Relaxed structures from a DFT study of these cases:
- H2 adsorbed on β-Si3N4(0001) with 6.0 OH and 6.0 NH per nm², carrying the product of O-H* + Ru(EtCp)2 → O-Ru(EtCp)* + EtCpH
- the reaction Ru(EtCp)* + H2 → RuH(EtCp)* + H* (with that H on an atom that held the fragment) on β-Si3N4(0001) with 6.0 OH and 6.0 NH per nm², carrying the product of O-H* + Ru(EtCp)2 → O-Ru(EtCp)* + EtCpH
- the reaction Ru(EtCp)* + H2 → RuH* + EtCpH on β-Si3N4(0001) with 6.0 OH and 6.0 NH per nm², carrying the product of O-H* + Ru(EtCp)2 → O-Ru(EtCp)* + EtCpH

They can include metastable forms and reference structures, such as a clean host or a free molecule. Learned potentials proposed many of the starting structures, and made any amorphous part.

A slab (C7H46N60O9RuSi45), relaxed in r2SCAN+rVV10 with the first 60 atoms held:
168
Lattice="13.1581 0 0 -6.5791 11.3953 0 0 0 27.5" pbc="T T F"
H 10.907 0.976 6
H 6.859 1.361 6
H 1.971 1.461 6
H 4.328 4.775 6
H 0.28 5.159 6
H 8.55 5.26 6
H -2.251 8.573 6
H 6.859 8.958 6
H 1.971 9.058 6
H 4.546 1.866 6.36
H -0.657 2.727 6.36
H 9.268 3.005 6.359
H -2.033 5.664 6.36
H 5.922 6.525 6.36
H 2.69 6.803 6.359
H 4.546 9.463 6.36
H -0.657 10.323 6.36
H -3.89 10.602 6.359
N 8.772 0 7.197
Si 10.487 0.212 7.197
Si 7.731 1.378 7.197
Si 1.52 2.207 7.197
N -0.203 2.392 7.197
N 4.609 2.426 7.197
N 8.752 2.779 7.197
N 2.193 3.798 7.197
Si 3.908 4.011 7.197
Si 1.152 5.177 7.197
Si 8.099 6.006 7.197
N -1.97 6.225 7.197
N 6.376 6.19 7.197
N 2.173 6.577 7.197
N -4.386 7.597 7.197
Si -2.672 7.809 7.197
Si 7.731 8.975 7.197
Si 1.52 9.804 7.197
N -0.203 9.989 7.197
N 4.609 10.023 7.197
N -4.406 10.375 7.197
N 4.386 0 8.649
N 10.985 1.02 8.649
N 1.97 1.372 8.649
N 6.782 1.406 8.649
Si 5.059 1.591 8.649
Si -1.152 2.42 8.649
Si 9.251 3.586 8.649
N -2.193 3.798 8.649
N 4.406 4.818 8.649
N 0.203 5.205 8.649
N 8.549 5.171 8.649
Si -1.52 5.39 8.649
Si 5.427 6.218 8.649
Si 2.672 7.384 8.649
N 4.386 7.597 8.649
N -2.173 8.617 8.649
N 1.97 8.969 8.649
N 6.782 9.003 8.649
Si 5.059 9.188 8.649
Si -1.152 10.017 8.649
Si -3.908 11.183 8.649
N 8.773 0.006 10.115
Si 10.492 0.2 10.097
Si 7.736 1.392 10.104
Si 1.504 2.209 10.099
N -0.222 2.398 10.1
N 4.614 2.406 10.102
N 8.758 2.799 10.102
N 2.194 3.797 10.12
Si 3.916 3.993 10.099
Si 1.162 5.188 10.097
Si 8.08 6.003 10.104
N -1.968 6.208 10.096
N 6.356 6.19 10.101
N 2.185 6.589 10.098
N 8.765 7.594 10.143
Si -2.671 7.795 10.096
Si 7.737 8.989 10.099
Si 1.51 9.809 10.097
N -0.217 9.995 10.102
N 4.619 10.009 10.097
N -4.4 10.388 10.096
N 10.997 0.994 11.548
N 0.22 5.222 11.546
N -2.194 8.605 11.535
N 1.982 8.991 11.539
N 1.934 1.373 11.552
N 6.795 1.422 11.556
Si 5.076 1.577 11.567
Si -1.166 2.406 11.562
Si 9.242 3.603 11.568
N 4.418 4.787 11.553
N 8.52 5.184 11.568
Si -1.501 5.384 11.556
Si 5.41 6.199 11.562
Si 2.663 7.41 11.558
N 6.799 9.019 11.552
Si 5.071 9.178 11.555
Si -1.163 9.998 11.567
Si -3.915 11.201 11.557
N -2.201 11.391 11.649
N 10.963 3.799 11.66
N 4.386 7.591 11.657
N -2.019 6.249 12.946
N -0.163 9.945 12.938
Si 10.456 0.222 13.011
Si 7.712 1.345 13.035
Si 1.532 2.216 13.019
N -0.172 2.425 12.971
N 4.561 2.438 12.969
N 8.761 2.719 12.965
Si 3.888 4.013 13.019
Si 1.153 5.162 13.012
Si 8.101 6.004 13.045
N 6.405 6.235 12.971
N 2.177 6.534 12.959
Si -2.636 7.848 13.021
Si 7.708 8.973 13.032
Si 1.519 9.807 13.015
N 4.547 10.033 12.961
N -4.401 10.328 12.966
N 2.186 11.389 13.141
N 2.189 3.797 13.151
N -4.387 7.601 13.294
H 4.122 1.812 13.644
H 9.535 2.618 13.623
H -0.479 3.142 13.628
H -2.439 5.63 13.638
H 2.938 6.46 13.633
H 6.093 6.957 13.62
H 4.036 9.413 13.592
H -3.612 10.219 13.607
H -0.685 9.898 13.812
H 5.893 9.572 14.062
H 1.882 0.419 14.213
H 11.844 1.404 14.22
H 8.436 4.162 14.156
H 5.269 5.197 14.232
O 10.932 1.08 14.315
O 2.043 1.373 14.322
H 6.038 1.999 14.277
O 4.355 4.883 14.321
O 0.182 5.133 14.324
O 8.581 5.115 14.325
H -0.523 5.797 14.281
H 1.826 8.049 14.28
O -2.242 8.683 14.331
O 2.057 8.988 14.324
O 6.645 8.975 14.268
O 6.776 1.378 14.362
Ru -3.756 8.042 15.557
H 10.604 4.319 15.707
H -1.863 4.057 15.795
H 6.843 7.209 16.63
H -5.665 9.819 16.656
H -3.246 11.145 16.755
C 7.797 7.621 16.918
C -5.011 9.004 16.929
H 9.044 5.807 17.282
C 8.965 6.884 17.261
C -3.625 9.142 17.331
H -1.823 10.254 17.268
C -3.128 7.818 17.541
C -2.88 10.423 17.493
H -2.115 7.562 17.818
C -3.035 11.003 18.901
H 4.094 0.544 18.995
H -4.084 11.2 19.127
H -2.657 10.307 19.651

A slab (C7H44N60O9RuSi45), relaxed in r2SCAN+rVV10 with the first 60 atoms held:
166
Lattice="13.1581 0 0 -6.5791 11.3953 0 0 0 27.5" pbc="T T F"
H 10.907 0.976 6
H 6.859 1.361 6
H 1.971 1.461 6
H 4.328 4.775 6
H 0.28 5.159 6
H 8.55 5.26 6
H -2.251 8.573 6
H 6.859 8.958 6
H 1.971 9.058 6
H 4.546 1.866 6.36
H -0.657 2.727 6.36
H 9.268 3.005 6.359
H -2.033 5.664 6.36
H 5.922 6.525 6.36
H 2.69 6.803 6.359
H 4.546 9.463 6.36
H -0.657 10.323 6.36
H -3.89 10.602 6.359
N 8.772 0 7.197
Si 10.487 0.212 7.197
Si 7.731 1.378 7.197
Si 1.52 2.207 7.197
N -0.203 2.392 7.197
N 4.609 2.426 7.197
N 8.752 2.779 7.197
N 2.193 3.798 7.197
Si 3.908 4.011 7.197
Si 1.152 5.177 7.197
Si 8.099 6.006 7.197
N -1.97 6.225 7.197
N 6.376 6.19 7.197
N 2.173 6.577 7.197
N -4.386 7.597 7.197
Si -2.672 7.809 7.197
Si 7.731 8.975 7.197
Si 1.52 9.804 7.197
N -0.203 9.989 7.197
N 4.609 10.023 7.197
N -4.406 10.375 7.197
N 4.386 0 8.649
N 10.985 1.02 8.649
N 1.97 1.372 8.649
N 6.782 1.406 8.649
Si 5.059 1.591 8.649
Si -1.152 2.42 8.649
Si 9.251 3.586 8.649
N -2.193 3.798 8.649
N 4.406 4.818 8.649
N 0.203 5.205 8.649
N 8.549 5.171 8.649
Si -1.52 5.39 8.649
Si 5.427 6.218 8.649
Si 2.672 7.384 8.649
N 4.386 7.597 8.649
N -2.173 8.617 8.649
N 1.97 8.969 8.649
N 6.782 9.003 8.649
Si 5.059 9.188 8.649
Si -1.152 10.017 8.649
Si -3.908 11.183 8.649
N 8.773 0.006 10.115
Si 10.492 0.2 10.097
Si 7.736 1.392 10.104
Si 1.504 2.209 10.099
N -0.221 2.399 10.1
N 4.614 2.406 10.102
N 8.758 2.799 10.101
N 2.194 3.797 10.121
Si 3.915 3.993 10.099
Si 1.162 5.188 10.097
Si 8.08 6.003 10.104
N -1.968 6.209 10.096
N 6.356 6.19 10.102
N 2.186 6.589 10.099
N 8.765 7.594 10.143
Si -2.671 7.796 10.096
Si 7.737 8.989 10.098
Si 1.51 9.809 10.098
N -0.217 9.994 10.102
N 4.619 10.008 10.097
N -4.401 10.388 10.096
N 10.997 0.994 11.548
N 0.219 5.223 11.546
N -2.194 8.606 11.535
N 1.984 8.991 11.54
N 1.935 1.373 11.551
N 6.795 1.422 11.555
Si 5.075 1.577 11.567
Si -1.166 2.406 11.562
Si 9.244 3.603 11.566
N 4.417 4.787 11.553
N 8.522 5.183 11.566
Si -1.501 5.386 11.556
Si 5.411 6.198 11.564
Si 2.663 7.409 11.559
N 6.799 9.016 11.551
Si 5.071 9.177 11.556
Si -1.163 9.998 11.567
Si -3.915 11.2 11.557
N -2.2 11.391 11.649
N -2.194 3.8 11.661
N 4.387 7.59 11.66
N -2.02 6.252 12.947
N -0.162 9.945 12.938
Si 10.457 0.222 13.01
Si 7.713 1.344 13.034
Si 1.533 2.215 13.019
N -0.172 2.42 12.972
N 4.558 2.438 12.968
N 8.764 2.715 12.961
Si 3.885 4.014 13.019
Si 1.149 5.161 13.014
Si 8.105 6 13.046
N 6.408 6.23 12.973
N 2.174 6.533 12.961
Si -2.638 7.852 13.023
Si 7.71 8.971 13.03
Si 1.52 9.807 13.016
N 4.551 10.034 12.963
N -4.401 10.327 12.965
N 2.187 11.388 13.142
N 2.186 3.798 13.151
N -4.388 7.599 13.302
H 4.122 1.812 13.644
H 9.54 2.611 13.616
H -0.476 3.139 13.629
H -2.455 5.636 13.632
H 2.935 6.459 13.635
H 6.095 6.951 13.623
H 4.039 9.415 13.594
H -3.611 10.219 13.605
H -0.684 9.899 13.812
H 8.451 4.15 14.138
H 5.901 9.58 14.062
H 1.877 0.426 14.234
H 11.847 1.402 14.217
H 5.267 5.194 14.237
O 10.935 1.081 14.315
O 2.046 1.379 14.324
H 6.039 2 14.275
O 4.351 4.883 14.322
O 0.168 5.131 14.32
O 8.597 5.102 14.314
H -0.531 5.802 14.266
H 1.825 8.05 14.286
O -2.249 8.698 14.327
O 2.061 8.989 14.324
O 6.652 8.982 14.27
O 6.778 1.381 14.36
Ru -3.741 8.033 15.571
H -5.997 10.506 16.31
H 6.752 7.801 16.641
H -4.416 11.165 16.719
C 7.785 7.869 16.945
H 8.459 5.741 16.977
C 8.685 6.786 17.122
C -4.646 9.096 17.131
C -5.199 10.479 17.055
C -3.181 7.329 17.461
C -3.291 8.751 17.49
H -2.283 6.756 17.64
H -2.496 9.453 17.696
H 0.447 0.559 18.344
C -5.737 10.941 18.413
H 6.62 10.284 18.757
H -4.949 10.932 19.168

A slab (H36N60O9RuSi45), relaxed in r2SCAN+rVV10 with the first 60 atoms held:
151
Lattice="13.1581 0 0 -6.5791 11.3953 0 0 0 27.5" pbc="T T F"
H 10.907 0.976 6
H 6.859 1.361 6
H 1.971 1.461 6
H 4.328 4.775 6
H 0.28 5.159 6
H 8.55 5.26 6
H -2.251 8.573 6
H 6.859 8.958 6
H 1.971 9.058 6
H 4.546 1.866 6.36
H -0.657 2.727 6.36
H 9.268 3.005 6.359
H -2.033 5.664 6.36
H 5.922 6.525 6.36
H 2.69 6.803 6.359
H 4.546 9.463 6.36
H -0.657 10.323 6.36
H -3.89 10.602 6.359
N 8.772 0 7.197
Si 10.487 0.212 7.197
Si 7.731 1.378 7.197
Si 1.52 2.207 7.197
N -0.203 2.392 7.197
N 4.609 2.426 7.197
N 8.752 2.779 7.197
N 2.193 3.798 7.197
Si 3.908 4.011 7.197
Si 1.152 5.177 7.197
Si 8.099 6.006 7.197
N -1.97 6.225 7.197
N 6.376 6.19 7.197
N 2.173 6.577 7.197
N -4.386 7.597 7.197
Si -2.672 7.809 7.197
Si 7.731 8.975 7.197
Si 1.52 9.804 7.197
N -0.203 9.989 7.197
N 4.609 10.023 7.197
N -4.406 10.375 7.197
N 4.386 0 8.649
N 10.985 1.02 8.649
N 1.97 1.372 8.649
N 6.782 1.406 8.649
Si 5.059 1.591 8.649
Si -1.152 2.42 8.649
Si 9.251 3.586 8.649
N -2.193 3.798 8.649
N 4.406 4.818 8.649
N 0.203 5.205 8.649
N 8.549 5.171 8.649
Si -1.52 5.39 8.649
Si 5.427 6.218 8.649
Si 2.672 7.384 8.649
N 4.386 7.597 8.649
N -2.173 8.617 8.649
N 1.97 8.969 8.649
N 6.782 9.003 8.649
Si 5.059 9.188 8.649
Si -1.152 10.017 8.649
Si -3.908 11.183 8.649
N 8.775 0.004 10.114
Si 10.494 0.202 10.099
Si 7.739 1.39 10.102
Si 1.503 2.211 10.097
N -0.222 2.401 10.1
N 4.617 2.407 10.102
N 8.765 2.793 10.1
N 2.194 3.798 10.117
Si 3.914 3.992 10.097
Si 1.162 5.188 10.098
Si 8.08 6.003 10.101
N -1.967 6.207 10.1
N 6.356 6.193 10.1
N 2.185 6.59 10.099
Si -2.665 7.796 10.102
Si 7.739 8.987 10.094
Si 1.51 9.809 10.098
N -0.216 9.993 10.101
N 4.62 10.009 10.101
N -4.401 10.387 10.093
N 8.767 7.593 10.15
N 1.94 1.375 11.545
N 4.414 4.789 11.549
N 0.223 5.222 11.549
N -2.185 8.602 11.539
N 1.98 8.99 11.541
N 6.792 9.01 11.546
Si -3.908 11.205 11.549
N 11 0.997 11.55
N 6.801 1.42 11.553
Si 5.082 1.579 11.567
Si -1.162 2.41 11.566
Si 9.251 3.595 11.565
N 8.52 5.17 11.555
Si -1.495 5.397 11.568
Si 5.402 6.202 11.555
Si 2.659 7.409 11.562
Si 5.066 9.183 11.564
Si -1.159 9.996 11.569
N -2.194 11.392 11.648
N -2.19 3.807 11.671
N 4.382 7.595 11.661
N -0.154 9.946 12.941
N -4.399 10.332 12.95
Si 10.474 0.219 13.017
Si 7.723 1.336 13.029
Si 1.54 2.212 13.016
N -0.164 2.42 12.972
N 4.57 2.442 12.968
N 8.765 2.713 12.96
Si 3.889 4.014 13.016
Si 1.154 5.157 13.016
Si 8.092 5.971 13.028
N 6.403 6.231 12.956
N -1.989 6.277 12.967
N 2.172 6.533 12.962
Si -2.623 7.868 13.048
Si 7.726 8.979 12.99
Si 1.532 9.805 13.02
N 4.596 10.044 12.98
N 2.192 3.795 13.143
N 2.201 11.384 13.139
N 8.765 7.577 13.254
H 4.131 1.818 13.645
H 9.533 2.622 13.625
H -0.467 3.135 13.634
H 2.929 6.469 13.641
H 6.08 6.924 13.628
H 4.129 9.426 13.645
H -3.583 10.168 13.558
H -2.407 5.674 13.674
H -0.66 10.061 13.815
H 1.931 0.415 14.202
H 11.848 1.408 14.236
H 8.384 4.137 14.158
O 10.935 1.087 14.321
O 2.065 1.372 14.312
H 6.049 1.98 14.282
O 4.346 4.882 14.323
O 0.187 5.109 14.331
O 8.534 5.089 14.319
H 5.271 5.166 14.266
H -0.497 5.794 14.325
H 1.822 8.06 14.313
O -2.378 8.878 14.282
O 2.076 8.994 14.33
O 6.785 1.356 14.353
O 6.826 8.947 14.367
H 6.122 9.616 14.37
Ru -3.906 7.957 15.291
H -2.929 6.776 15.521

A slab (H36N60O9RuSi45), relaxed in r2SCAN+rVV10 with the first 60 atoms held:
151
Lattice="13.1581 0 0 -6.5791 11.3953 0 0 0 27.5" pbc="T T F"
H 10.907 0.976 6
H 6.859 1.361 6
H 1.971 1.461 6
H 4.328 4.775 6
H 0.28 5.159 6
H 8.55 5.26 6
H -2.251 8.573 6
H 6.859 8.958 6
H 1.971 9.058 6
H 4.546 1.866 6.36
H -0.657 2.727 6.36
H 9.268 3.005 6.359
H -2.033 5.664 6.36
H 5.922 6.525 6.36
H 2.69 6.803 6.359
H 4.546 9.463 6.36
H -0.657 10.323 6.36
H -3.89 10.602 6.359
N 8.772 0 7.197
Si 10.487 0.212 7.197
Si 7.731 1.378 7.197
Si 1.52 2.207 7.197
N -0.203 2.392 7.197
N 4.609 2.426 7.197
N 8.752 2.779 7.197
N 2.193 3.798 7.197
Si 3.908 4.011 7.197
Si 1.152 5.177 7.197
Si 8.099 6.006 7.197
N -1.97 6.225 7.197
N 6.376 6.19 7.197
N 2.173 6.577 7.197
N -4.386 7.597 7.197
Si -2.672 7.809 7.197
Si 7.731 8.975 7.197
Si 1.52 9.804 7.197
N -0.203 9.989 7.197
N 4.609 10.023 7.197
N -4.406 10.375 7.197
N 4.386 0 8.649
N 10.985 1.02 8.649
N 1.97 1.372 8.649
N 6.782 1.406 8.649
Si 5.059 1.591 8.649
Si -1.152 2.42 8.649
Si 9.251 3.586 8.649
N -2.193 3.798 8.649
N 4.406 4.818 8.649
N 0.203 5.205 8.649
N 8.549 5.171 8.649
Si -1.52 5.39 8.649
Si 5.427 6.218 8.649
Si 2.672 7.384 8.649
N 4.386 7.597 8.649
N -2.173 8.617 8.649
N 1.97 8.969 8.649
N 6.782 9.003 8.649
Si 5.059 9.188 8.649
Si -1.152 10.017 8.649
Si -3.908 11.183 8.649
Si 10.494 0.201 10.1
Si 7.742 1.385 10.099
Si 1.503 2.218 10.093
N -0.222 2.401 10.1
N 4.619 2.408 10.102
N 8.774 2.781 10.095
N 2.193 3.803 10.111
Si 3.913 3.993 10.096
Si 1.161 5.193 10.098
Si 8.08 6.001 10.095
N -1.965 6.209 10.106
N 6.356 6.195 10.102
N 2.186 6.593 10.101
N 8.769 7.591 10.122
Si -2.667 7.797 10.102
Si 7.74 8.981 10.091
Si 1.51 9.805 10.101
N -0.218 9.987 10.105
N 4.623 10.008 10.105
N -4.402 10.387 10.09
N 2.197 11.394 10.114
N 1.951 1.388 11.538
N 4.409 4.79 11.547
N 8.512 5.147 11.535
N 1.977 8.987 11.546
Si -3.901 11.221 11.531
N 4.392 -0.001 11.649
N 10.999 0.996 11.552
N 6.807 1.417 11.553
Si 5.09 1.583 11.567
Si -1.161 2.407 11.568
Si 9.252 3.584 11.561
N 0.222 5.226 11.55
Si -1.496 5.399 11.576
Si 5.402 6.198 11.559
Si 2.663 7.409 11.566
N -2.189 8.603 11.552
N 6.793 9.002 11.553
Si 5.071 9.185 11.572
Si -1.158 9.994 11.576
N -2.188 3.807 11.676
N 4.387 7.595 11.67
N -4.413 10.356 12.917
Si 10.483 0.213 13.022
Si 7.732 1.334 13.028
Si 1.546 2.213 13.013
N -0.16 2.411 12.974
N 4.579 2.446 12.967
N 8.767 2.713 12.963
Si 3.889 4.014 13.014
Si 1.157 5.157 13.015
Si 8.098 5.964 12.996
N 6.4 6.19 12.966
N -1.983 6.277 12.99
N 2.174 6.533 12.965
Si -2.677 7.849 13.035
Si 7.783 8.964 12.951
Si 1.537 9.8 13.028
N -0.157 9.932 12.956
N 4.632 10.052 12.989
N 2.193 3.796 13.133
N 8.753 7.545 13.092
N 2.208 11.378 13.138
H 9.539 2.617 13.623
H -0.457 3.129 13.635
H 2.926 6.474 13.649
H -3.662 10.287 13.608
H 4.149 1.824 13.651
H -2.436 5.657 13.662
H 6.064 6.845 13.665
H 4.237 9.439 13.7
H -0.64 10.149 13.823
H 11.843 1.419 14.235
H 8.468 4.194 14.219
H 1.912 0.465 14.335
O 10.933 1.091 14.324
O 2.087 1.415 14.328
H 6.064 1.972 14.298
O 4.333 4.874 14.331
O 0.185 5.106 14.326
H 5.269 5.119 14.304
O 8.625 5.151 14.306
H -0.513 5.778 14.289
H 1.817 8.065 14.339
O 2.082 8.995 14.339
O 6.788 1.334 14.35
O -2.515 8.776 14.367
O 7.033 8.933 14.48
H 6.575 9.747 14.733
Ru -4.233 8.411 15.319
H -4.112 9.413 16.535

A slab (H36N60O9RuSi45, net moment 2 μB), relaxed in r2SCAN+rVV10 with the first 60 atoms held:
151
Lattice="13.1581 0 0 -6.5791 11.3953 0 0 0 27.5" pbc="T T F"
H 10.907 0.976 6
H 6.859 1.361 6
H 1.971 1.461 6
H 4.328 4.775 6
H 0.28 5.159 6
H 8.55 5.26 6
H -2.251 8.573 6
H 6.859 8.958 6
H 1.971 9.058 6
H 4.546 1.866 6.36
H -0.657 2.727 6.36
H 9.268 3.005 6.359
H -2.033 5.664 6.36
H 5.922 6.525 6.36
H 2.69 6.803 6.359
H 4.546 9.463 6.36
H -0.657 10.323 6.36
H -3.89 10.602 6.359
N 8.772 0 7.197
Si 10.487 0.212 7.197
Si 7.731 1.378 7.197
Si 1.52 2.207 7.197
N -0.203 2.392 7.197
N 4.609 2.426 7.197
N 8.752 2.779 7.197
N 2.193 3.798 7.197
Si 3.908 4.011 7.197
Si 1.152 5.177 7.197
Si 8.099 6.006 7.197
N -1.97 6.225 7.197
N 6.376 6.19 7.197
N 2.173 6.577 7.197
N -4.386 7.597 7.197
Si -2.672 7.809 7.197
Si 7.731 8.975 7.197
Si 1.52 9.804 7.197
N -0.203 9.989 7.197
N 4.609 10.023 7.197
N -4.406 10.375 7.197
N 4.386 0 8.649
N 10.985 1.02 8.649
N 1.97 1.372 8.649
N 6.782 1.406 8.649
Si 5.059 1.591 8.649
Si -1.152 2.42 8.649
Si 9.251 3.586 8.649
N -2.193 3.798 8.649
N 4.406 4.818 8.649
N 0.203 5.205 8.649
N 8.549 5.171 8.649
Si -1.52 5.39 8.649
Si 5.427 6.218 8.649
Si 2.672 7.384 8.649
N 4.386 7.597 8.649
N -2.173 8.617 8.649
N 1.97 8.969 8.649
N 6.782 9.003 8.649
Si 5.059 9.188 8.649
Si -1.152 10.017 8.649
Si -3.908 11.183 8.649
N 8.774 0.004 10.114
Si 10.492 0.201 10.099
Si 7.738 1.389 10.102
Si 1.503 2.212 10.096
N -0.222 2.399 10.1
N 4.615 2.406 10.102
N 8.765 2.791 10.099
N 2.193 3.799 10.115
Si 3.914 3.992 10.097
Si 1.163 5.19 10.097
Si 8.081 6.005 10.096
N -1.967 6.208 10.1
N 6.357 6.193 10.101
N 2.186 6.592 10.101
N 8.767 7.594 10.129
Si -2.668 7.796 10.099
Si 7.738 8.987 10.094
Si 1.511 9.809 10.099
N -0.217 9.992 10.103
N 4.617 10.008 10.101
N -4.399 10.388 10.096
N 10.998 0.995 11.55
N 1.942 1.38 11.545
N 4.412 4.79 11.548
N 0.221 5.222 11.547
N 8.523 5.167 11.546
N -2.184 8.604 11.543
N 1.98 8.991 11.543
N 6.792 9.019 11.546
Si -3.91 11.21 11.55
N 6.8 1.421 11.555
Si 5.082 1.581 11.569
Si -1.163 2.406 11.565
Si 9.247 3.592 11.566
Si -1.497 5.388 11.564
Si 5.406 6.198 11.559
Si 2.662 7.41 11.564
Si 5.068 9.186 11.567
Si -1.157 9.997 11.572
N -2.192 3.801 11.667
N 4.387 7.594 11.668
N -2.194 11.391 11.656
N -0.156 9.939 12.948
Si 10.472 0.221 13.019
Si 7.723 1.346 13.032
Si 1.539 2.217 13.015
N -0.166 2.418 12.971
N 4.568 2.445 12.968
N 8.753 2.732 12.971
Si 3.887 4.016 13.016
Si 1.152 5.16 13.014
Si 8.106 5.997 12.999
N 6.408 6.202 12.964
N -1.999 6.257 12.965
N 2.17 6.536 12.963
Si -2.649 7.841 13.022
Si 7.736 8.967 12.985
Si 1.533 9.808 13.021
N 4.597 10.046 12.984
N -4.412 10.343 12.954
N 2.19 3.799 13.139
N 8.765 7.587 13.146
N 2.199 11.39 13.137
H 4.133 1.822 13.649
H 9.521 2.639 13.636
H -0.47 3.132 13.634
H 2.922 6.475 13.647
H 6.091 6.899 13.635
H 4.132 9.427 13.649
H -3.624 10.239 13.597
H -2.431 5.641 13.651
H -0.646 10.092 13.825
H 11.843 1.408 14.244
H 1.887 0.444 14.26
O 10.927 1.094 14.321
O 2.065 1.395 14.321
H 6.05 1.98 14.296
H 8.455 4.265 14.316
O 4.341 4.884 14.323
O 0.181 5.114 14.326
H 5.265 5.166 14.264
O 8.632 5.22 14.341
H -0.505 5.798 14.304
H 1.816 8.074 14.335
O 2.082 9.004 14.332
O 6.78 1.348 14.355
O -2.349 8.702 14.361
O 6.824 8.873 14.363
H 6.135 9.552 14.428
Ru -3.964 8.177 15.417
H -3.481 8.698 16.846

A slab (C7H44N60O9RuSi45), relaxed in r2SCAN+rVV10 with the first 60 atoms held:
166
Lattice="13.1581 0 0 -6.5791 11.3953 0 0 0 27.5" pbc="T T F"
H 10.907 0.976 6
H 6.859 1.361 6
H 1.971 1.461 6
H 4.328 4.775 6
H 0.28 5.159 6
H 8.55 5.26 6
H -2.251 8.573 6
H 6.859 8.958 6
H 1.971 9.058 6
H 4.546 1.866 6.36
H -0.657 2.727 6.36
H 9.268 3.005 6.359
H -2.033 5.664 6.36
H 5.922 6.525 6.36
H 2.69 6.803 6.359
H 4.546 9.463 6.36
H -0.657 10.323 6.36
H -3.89 10.602 6.359
N 8.772 0 7.197
Si 10.487 0.212 7.197
Si 7.731 1.378 7.197
Si 1.52 2.207 7.197
N -0.203 2.392 7.197
N 4.609 2.426 7.197
N 8.752 2.779 7.197
N 2.193 3.798 7.197
Si 3.908 4.011 7.197
Si 1.152 5.177 7.197
Si 8.099 6.006 7.197
N -1.97 6.225 7.197
N 6.376 6.19 7.197
N 2.173 6.577 7.197
N -4.386 7.597 7.197
Si -2.672 7.809 7.197
Si 7.731 8.975 7.197
Si 1.52 9.804 7.197
N -0.203 9.989 7.197
N 4.609 10.023 7.197
N -4.406 10.375 7.197
N 4.386 0 8.649
N 10.985 1.02 8.649
N 1.97 1.372 8.649
N 6.782 1.406 8.649
Si 5.059 1.591 8.649
Si -1.152 2.42 8.649
Si 9.251 3.586 8.649
N -2.193 3.798 8.649
N 4.406 4.818 8.649
N 0.203 5.205 8.649
N 8.549 5.171 8.649
Si -1.52 5.39 8.649
Si 5.427 6.218 8.649
Si 2.672 7.384 8.649
N 4.386 7.597 8.649
N -2.173 8.617 8.649
N 1.97 8.969 8.649
N 6.782 9.003 8.649
Si 5.059 9.188 8.649
Si -1.152 10.017 8.649
Si -3.908 11.183 8.649
N 8.774 0.004 10.119
Si 10.493 0.2 10.099
Si 7.738 1.391 10.101
Si 1.505 2.209 10.098
N -0.221 2.401 10.099
N 4.614 2.406 10.102
N 8.767 2.79 10.098
N 2.193 3.799 10.123
Si 3.915 3.994 10.098
Si 1.16 5.19 10.099
Si 8.083 6.006 10.096
N -1.967 6.21 10.101
N 6.357 6.193 10.1
N 2.187 6.59 10.1
N 8.767 7.595 10.117
Si -2.671 7.799 10.101
Si 7.738 8.987 10.097
Si 1.51 9.809 10.097
N -0.217 9.991 10.099
N 4.617 10.008 10.1
N -4.398 10.389 10.099
N 8.519 5.169 11.546
N 1.983 8.989 11.539
N 11.003 0.995 11.551
N 1.939 1.375 11.551
N 6.8 1.428 11.554
Si 5.079 1.578 11.567
Si -1.165 2.411 11.562
Si 9.245 3.599 11.562
N 4.416 4.79 11.551
N 0.219 5.23 11.552
Si -1.502 5.395 11.567
Si 5.413 6.2 11.561
Si 2.669 7.409 11.559
N -2.188 8.6 11.55
N 6.799 9.026 11.551
Si 5.077 9.183 11.562
Si -1.162 9.994 11.564
Si -3.913 11.2 11.561
N -2.193 3.804 11.666
N 4.39 7.595 11.662
N -2.196 11.39 11.656
N -0.139 9.983 12.92
Si 10.478 0.223 13.019
Si 7.723 1.344 13.029
Si 1.536 2.222 13.013
N -0.168 2.43 12.97
N 4.562 2.44 12.969
N 8.761 2.724 12.966
Si 3.89 4.017 13.017
Si 1.153 5.167 13.017
Si 8.113 6.014 13.007
N 6.409 6.215 12.969
N -2.01 6.254 12.977
N 2.182 6.537 12.965
Si -2.678 7.84 13.034
Si 7.734 8.951 13.013
Si 1.541 9.815 13.01
N 4.577 10.037 12.977
N -4.402 10.331 12.973
N 8.785 -0.001 13.15
N 8.768 7.59 13.143
N 2.191 3.803 13.152
H 4.113 1.816 13.638
H 9.539 2.62 13.618
H -0.469 3.154 13.623
H -2.482 5.63 13.631
H 2.949 6.454 13.63
H 6.106 6.939 13.62
H 4.08 9.419 13.619
H -3.622 10.232 13.624
H -0.626 10.151 13.792
H 1.868 0.432 14.219
H 11.863 1.417 14.212
H 8.45 4.197 14.161
H 5.273 5.202 14.22
H -0.557 5.785 14.224
H 5.996 9.538 14.196
O 10.952 1.091 14.318
O 2.047 1.383 14.317
O 6.773 1.361 14.35
H 6.038 1.986 14.257
O 4.359 4.884 14.319
O 0.169 5.143 14.322
O 8.615 5.149 14.304
H 1.842 8.045 14.253
O -2.204 8.723 14.309
O 6.743 8.923 14.318
O 2.059 8.988 14.323
Ru -2.502 8.336 16.19
H -5.42 10.347 16.33
H 9.561 5.743 16.373
H -3.849 11.159 16.357
H 7.904 7.868 16.459
C -3.438 6.638 16.954
C -4.326 7.765 17.004
C -4.725 10.908 16.958
H 1.374 0.449 17.245
C -2.3 6.944 17.776
H -1.431 6.318 17.909
C -3.736 8.761 17.863
C -4.31 10.103 18.187
C -2.497 8.234 18.342
H -5.178 9.952 18.839
H -3.578 10.668 18.77
H -1.795 8.769 18.963
